Relaxed structures: amorphous Hf57Al23Mg20 oxide

A learned potential made each cell by melting and quenching, and DFT then relaxed it at 0 K.

A cell of the glass, with its volume free (Al8Hf21Mg8O62), relaxed in r2SCAN+rVV10:
99
Lattice="10.7213 0 0 0 10.7213 0 0 0 10.7213" pbc="T T T"
Mg 10.138 7.649 0.206
O 7.72 3.239 0.318
Hf 8.211 5.23 0.347
O 6.176 5.727 0.304
Hf 4.743 4.281 0.379
O 3.195 5.51 0.546
Al 9.696 10.263 0.53
O 6.741 9.988 0.71
Hf 6.837 1.462 0.929
O 0.524 0.146 1.08
Hf 4.653 9.644 1.099
O 3.178 0.371 1.372
O 3.036 8.469 1.513
O 5.343 2.808 1.567
O 8.944 9.108 1.735
O 0.969 4.701 1.841
O 9.217 6.157 1.801
Hf 2.047 6.608 1.901
O 0.625 8.127 1.868
O 5.514 0.44 2.413
Hf 1.662 9.945 2.455
O 5.556 8.587 2.6
O 7.98 1.072 2.744
Hf 3.968 1.737 2.746
Hf 7.209 9.764 2.825
Al 10.142 5.095 2.907
O 9.888 3.368 3.02
O 3.192 3.586 2.992
Mg 1.185 3.032 3.198
O 3.394 6.381 3.335
Hf 9.94 8.026 3.343
O 1.989 1.154 3.462
O 5.659 4.781 3.649
O 10.635 9.938 3.608
O 0.52 6.265 3.724
Al 8.819 2.225 3.831
Al 3.938 4.845 3.972
Mg 4.303 7.997 3.985
O 2.662 9.219 4.139
O 8.166 8.508 4.163
O 8.96 5.743 4.348
O 4.227 1.551 4.752
Hf 7.099 5.036 4.88
O 6.458 10.147 4.928
O 9.859 1.502 5.027
O 7.876 3.177 5.015
O 1.548 3.109 5.128
Al 10.229 10.543 5.216
O 0.131 8.162 5.321
O 6.365 7.016 5.438
Hf 2.294 1.295 5.569
O 3.616 4.992 5.752
Hf 10.284 6.255 5.854
O 3.896 7.806 5.945
Hf 2.033 8.68 5.997
Hf 5.319 0.52 6.109
Hf 7.415 8.749 6.137
O 1.021 10.543 6.128
O 9.003 9.93 6.269
Mg 9.338 2.733 6.581
O 10.58 4.412 6.573
O 6.178 4.683 6.632
O 3.47 10.545 6.571
Hf 1.939 4.266 6.693
Hf 4.957 6.358 6.822
O 1.449 6.55 6.823
O 8.793 7.051 6.9
O 2.816 2.488 7.292
O 5.674 2.008 7.381
O 5.56 9.851 7.577
Al 6.478 3.515 7.888
O 9.793 1.426 8.056
O 2.382 8.683 8.1
O 8.158 3.443 8.203
O 6.382 6.983 8.186
Mg 9.564 10.206 8.2
O 7.882 9.115 8.327
Al 3.833 9.704 8.342
Al 8.053 7.383 8.467
O 3.936 6.411 8.606
O 1.812 4.736 8.685
Hf 2.037 6.796 8.788
Hf 4.111 2.066 8.914
O 3.141 0.356 9.238
O 5.283 3.832 9.188
Mg 6.501 10.04 9.389
Hf 9.348 2.512 9.656
Mg 5.331 7.049 9.817
O 8.642 6.787 9.934
O 4.749 8.941 9.876
O 10.163 9.299 9.861
O 5.668 1.119 9.988
O 0.591 2.388 10.256
O 9.928 4.451 10.262
O 3.139 2.93 10.494
O 1.036 6.575 10.503
Mg 1.845 0.953 10.599
Hf 1.256 4.245 10.568
O 8.656 0.858 10.651

A cell of the glass, with its volume free (Al10Hf21Mg7O64), relaxed in r2SCAN+rVV10:
102
Lattice="10.6102 0 0 0 10.6102 0 0 0 10.6102" pbc="T T T"
Al 8.918 3.611 0.531
Hf 3.372 5.557 0.521
O 5.651 1.417 0.598
O 10.552 7.018 0.902
O 6.579 7.284 0.942
O 7.65 4.613 0.987
O 10.487 4.28 1.098
O 10.39 0.061 1.181
O 8.701 1.948 1.154
O 3.108 7.369 1.324
O 2.164 0.958 1.409
O 7.907 9.948 1.426
Hf 1.576 2.919 1.627
O 4.394 9.402 1.571
O 4.891 5.009 1.699
Al 6.568 5.7 1.714
Hf 4.152 0.819 1.779
Hf 9.725 8.721 1.786
Al 0.351 5.736 1.981
Mg 6.942 1.691 2.098
O 2.014 5.09 2.202
Mg 6.422 8.847 2.22
Al 9.707 1.081 2.591
O 3.377 2.69 2.634
O 1.012 8.753 2.671
Hf 2.976 8.646 2.927
O 5.851 0.307 3.004
O 8.498 7.73 2.966
Al 4.459 3.977 3.087
O 0.326 2.253 3.179
O 5.92 3.03 3.207
O 6.684 5.808 3.49
O 0.009 6.164 3.636
O 9.675 10.178 3.678
O 3.366 10.567 3.706
O 8.322 1.63 3.799
O 8.679 4.176 3.972
O 5.032 8.294 3.979
Mg 1.991 5.741 4.144
Hf 8.627 6.256 4.338
Mg 0.24 8.71 4.439
O 3.912 4.977 4.471
O 2.477 7.591 4.578
Mg 1.95 1.028 4.702
Al 8.429 0.181 4.81
Hf 7.04 3.269 4.789
Hf 5.283 10.264 4.764
O 1.364 4.113 4.956
Hf 10.181 3.297 5.097
Hf 5.373 6.451 5.058
O 7.19 9.55 5.076
O 6.285 1.414 5.621
O 9.544 7.86 5.606
O 1.368 9.82 5.608
O 7.209 6.956 5.716
O 0.345 1.58 5.808
O 3.225 2.048 6.049
O 6.146 4.6 5.968
O 9.561 5.165 6.139
Al 7.969 8.44 6.266
O 8.496 2.902 6.416
O 3.992 9.953 6.356
Hf 2.68 3.94 6.459
Hf 2.605 8.379 6.508
O 8.805 0.212 6.565
O 4.423 7.003 6.708
O 1.996 6.268 6.82
Mg 0.037 6.643 6.817
Hf 0.2 0.021 7.128
Al 3.609 0.828 7.289
Hf 7.155 1.573 7.471
O 1.163 3.584 7.669
O 0.563 8.501 7.656
Hf 8.524 4.621 7.884
O 3.804 4.654 7.949
O 7.72 8.639 7.932
Mg 5.695 4.819 7.953
O 2.036 0.549 8.074
O 5.134 1.138 8.1
Al 3.34 6.386 8.187
O 6.907 3.346 8.295
O 3.04 8.192 8.452
O 7.194 5.974 8.611
O 10.096 5.953 8.655
O 10.292 0.192 9.078
O 7.305 0.663 9.255
O 9.356 3.602 9.407
Hf 0.793 4.184 9.464
O 1.85 6.086 9.636
Hf 0.39 7.64 9.564
Hf 7.167 7.765 9.58
Al 5.489 0.431 9.712
O 4.458 6.562 9.712
O 5.678 9.194 9.74
O 3.672 0.136 10.147
Hf 1.528 0.432 10.146
O 9.111 8.588 10.239
Hf 3.776 8.585 10.32
O 0.728 2.294 10.411
O 1.617 9.022 10.42
Hf 8.804 0.2 10.45
O 2.566 3.814 10.595

A cell of the glass, with its volume free (Al8Hf21Mg8O62), relaxed in r2SCAN+rVV10:
99
Lattice="10.5147 0 0 0 10.5147 0 0 0 10.5147" pbc="T T T"
O 5.093 7.296 0.01
O 8.787 0.623 0.084
Hf 0.395 7.863 0.103
O 8.672 7.932 0.078
O 2.075 4.111 0.198
O 6.622 9.702 0.41
O 7.568 4.695 0.497
O 10.203 3.062 0.587
O 10.395 6.008 0.716
O 0.114 9.549 1.161
O 6.398 1.839 1.34
Hf 0.002 1.16 1.391
Al 2.331 9.526 1.362
O 5.234 4.743 1.467
Hf 8.396 9.416 1.52
O 1.925 7.773 1.612
Hf 0.818 4.533 1.675
Mg 5.282 8.314 1.811
Hf 4.454 1.165 1.875
O 1.893 0.635 2.012
O 3.959 9.728 2.011
Al 6.912 4.684 2.263
O 3.393 2.726 2.566
Al 4.055 4.337 2.674
O 2.551 5.301 2.724
O 7.259 6.278 2.741
O 6.884 8.936 2.682
O 9.008 0.521 2.756
O 0.317 2.705 2.855
Al 2.826 7.051 2.941
O 8.051 3.593 3.048
Mg 7.342 1.723 3.104
O 4.497 7.25 3.286
O 10.388 5.328 3.438
O 9.352 8.506 3.415
O 5.563 1.036 3.572
Mg 1.922 1.899 3.651
O 5.368 4.211 3.863
Hf 7.334 7.61 4.127
Hf 9.628 3.601 4.296
O 1.995 7.874 4.296
Hf 10.464 7.118 4.384
O 8.495 1.838 4.853
Hf 9.329 10.375 4.882
Al 4.799 0.626 5.036
O 3.089 0.995 4.989
O 0.74 0.661 5.07
O 1.209 3.413 5.104
O 7.526 9.523 5.091
O 8.763 6.701 5.302
Mg 4.29 7.402 5.297
Al 4.846 4.295 5.473
O 4.418 9.44 5.521
Hf 2.227 9.613 5.627
O 3.621 5.6 5.653
O 6.187 7.306 5.795
O 0.127 8.82 5.834
Al 2.069 4.784 5.961
O 0.722 6.003 6.057
O 3.523 3.255 6.209
O 5.975 1.046 6.29
O 9.003 3.946 6.274
Hf 1.814 1.971 6.572
Hf 7.614 2.265 6.69
Hf 6.316 9.396 6.705
O 5.979 3.797 6.755
O 8.743 0.421 6.868
Mg 7.728 6.604 7.027
O 2.552 8.01 7.072
O 2.211 0.088 7.337
Al 10.15 4.818 7.365
Hf 0.529 7.678 7.503
O 1.399 4.203 7.564
O 0.158 1.921 7.714
O 7.78 8.428 7.71
O 9.553 6.4 7.959
Hf 4.257 3.615 8.128
O 5.059 8.272 8.071
O 2.794 2.309 8.516
O 6.405 10.274 8.537
Hf 9.656 0.45 8.689
O 7.889 2.046 8.701
O 4.102 5.475 8.801
O 10.444 9.097 8.829
O 7.049 6.243 8.944
O 9.725 4.177 8.979
Hf 3.462 7.559 8.988
O 1.495 6.912 9.163
Mg 2.725 0.44 9.257
Hf 0.974 3.142 9.388
Hf 6.717 8.33 9.412
O 5.637 3.264 9.463
Mg 8.827 5.902 9.906
O 0.85 1.098 9.955
Hf 6.355 1.113 9.977
Hf 5.749 5.285 10.143
O 2.596 9.148 10.095
Mg 8.494 3.216 10.184
O 4.374 0.955 10.338

A cell of the glass, with its volume free (Al8Hf21Mg7O61), relaxed in r2SCAN+rVV10:
97
Lattice="10.3637 0 0 0 10.3637 0 0 0 10.3637" pbc="T T T"
Mg 7.553 3.144 0.017
O 7.353 1.214 0.255
O 3.625 4.555 0.646
O 7.081 7.447 0.608
O 10.099 1.2 1.085
O 5.233 2.83 1.089
Hf 3.119 6.503 1.085
Hf 8.366 5.863 1.163
O 1.885 8.126 1.224
Al 1.691 1.048 1.258
O 1.623 2.862 1.251
Hf 5.528 0.794 1.443
Al 10.207 3.204 1.53
Hf 8.846 9.966 1.454
O 6.924 9.635 1.624
Al 3.423 3.101 1.673
O 8.078 3.859 1.738
O 3.462 1.265 1.881
O 10.27 5.058 1.946
O 4.953 6.395 2.08
O 9.795 8.386 2.302
Hf 6.089 8.014 2.508
O 4.608 9.507 2.554
O 1.521 0.069 2.768
O 7.828 6.75 2.955
O 2.64 6.483 3.134
Hf 1.424 8.183 3.228
O 6.48 1.497 3.294
O 9.977 2.832 3.258
O 3.309 3.739 3.317
Al 3.294 0.052 3.421
O 8.793 0.057 3.494
Hf 7.73 3.136 3.582
Al 10.268 4.807 3.692
O 6.101 4.316 3.814
Hf 4.358 5.475 3.877
Mg 0.118 0.908 4.104
O 6.946 8.869 4.141
O 0.139 6.686 4.24
Hf 8.931 8.293 4.268
O 2.74 9.097 4.542
O 3.696 1.312 4.63
O 8.76 4.61 4.621
Mg 7.159 5.733 4.552
O 5.491 6.928 4.686
Hf 7.138 0.493 4.934
O 0.302 9.194 4.868
O 1.045 4.389 5.019
Hf 2.676 3.071 5.116
O 8.351 2.048 5.295
O 1.113 1.816 5.57
O 4 4.612 5.73
O 8.043 6.985 5.685
O 5.395 9.879 5.717
O 8.208 9.476 6.065
Al 4.323 0.838 6.245
Mg 9.895 3.036 6.152
Hf 0.737 6.084 6.176
Hf 6.259 8.179 6.203
O 2.411 7.145 6.251
Hf 1.641 9.056 6.497
O 5.925 1.651 6.74
O 6.832 4.793 6.672
O 3.517 2.449 6.937
Al 8.163 5.836 7.039
Hf 5.267 3.707 7.148
O 10.286 7.73 7.123
O 3.136 10.305 7.236
O 9.645 4.95 7.312
Mg 1.858 1.471 7.449
O 4.991 7.331 7.499
O 1.816 5.09 7.602
O 0.375 10.314 7.631
Hf 8.894 9.101 7.938
O 0.542 2.722 8.119
Hf 3.156 6.583 8.162
O 7.775 7.105 8.161
O 6.736 9.268 8.212
O 8.475 0.874 8.283
O 4.661 5.049 8.641
O 2.11 8.29 8.55
Hf 6.484 0.847 8.738
O 5.99 2.928 8.969
Hf 0.418 4.692 9.093
Hf 10.175 1.233 9.316
Hf 6.115 6.879 9.32
Mg 3.235 9.749 9.272
O 4.908 0.253 9.901
O 1.78 0.64 9.878
O 1.838 6.008 9.871
O 9.584 9.334 9.919
O 9.621 6.168 9.956
O 4.234 7.404 9.982
Mg 0.673 7.791 10.017
O 9.601 3.286 10.13
Al 5.138 4.091 10.159
O 6.737 5.072 10.235
